Relaxed crystal structures

DyCoB4 (Pbam), relaxed in r2SCAN:
{"group": "Pbam", "cell": {"a": 5.882, "b": 11.395, "c": 3.393}, "sites": [["Dy", "4g", 0.1263, 0.1507, 0], ["Co", "4g", 0.1326, 0.4117, 0], ["B", "4h", 0.0233, 0.6903, 0.5], ["B", "4h", 0.1125, 0.5464, 0.5], ["B", "4h", 0.139, 0.9673, 0.5], ["B", "4h", 0.218, 0.816, 0.5]]}

MgCrB4 (Pbam), relaxed in r2SCAN:
{"group": "Pbam", "cell": {"a": 5.838, "b": 11.212, "c": 3.304}, "sites": [["Mg", "4g", 0.1231, 0.1517, 0], ["Cr", "4g", 0.1302, 0.4167, 0], ["B", "4h", 0.0134, 0.6964, 0.5], ["B", "4h", 0.1172, 0.551, 0.5], ["B", "4h", 0.1332, 0.969, 0.5], ["B", "4h", 0.2051, 0.8156, 0.5]]}

MgCrB4 (Pbam), no spin, relaxed in r2SCAN:
{"group": "Pbam", "cell": {"a": 5.855, "b": 11.228, "c": 3.174}, "sites": [["Mg", "4g", 0.1227, 0.1514, 0], ["Cr", "4g", 0.1267, 0.4182, 0], ["B", "4h", 0.0149, 0.6967, 0.5], ["B", "4h", 0.1171, 0.5507, 0.5], ["B", "4h", 0.1319, 0.969, 0.5], ["B", "4h", 0.2052, 0.815, 0.5]]}

GdMoB4 (Pbam), relaxed in r2SCAN:
{"group": "Pbam", "cell": {"a": 6.046, "b": 11.688, "c": 3.646}, "sites": [["Gd", "4g", 0.1265, 0.1499, 0], ["Mo", "4g", 0.1278, 0.4172, 0], ["B", "4h", 0.0246, 0.6926, 0.5], ["B", "4h", 0.1136, 0.547, 0.5], ["B", "4h", 0.1348, 0.968, 0.5], ["B", "4h", 0.2156, 0.8145, 0.5]]}

GdVB4 (Pbam), relaxed in r2SCAN:
{"group": "Pbam", "cell": {"a": 6.028, "b": 11.671, "c": 3.468}, "sites": [["Gd", "4g", 0.1234, 0.1515, 0], ["V", "4g", 0.1257, 0.4177, 0], ["B", "4h", 0.0238, 0.6911, 0.5], ["B", "4h", 0.1141, 0.5469, 0.5], ["B", "4h", 0.1375, 0.9673, 0.5], ["B", "4h", 0.2162, 0.8149, 0.5]]}

GdFeB4 (Pbam), relaxed in r2SCAN:
{"group": "Pbam", "cell": {"a": 5.925, "b": 11.477, "c": 3.447}, "sites": [["Gd", "4g", 0.1266, 0.1505, 0], ["Fe", "4g", 0.1279, 0.4164, 0], ["B", "4h", 0.022, 0.6895, 0.5], ["B", "4h", 0.112, 0.5462, 0.5], ["B", "4h", 0.1401, 0.9669, 0.5], ["B", "4h", 0.2204, 0.8172, 0.5]]}
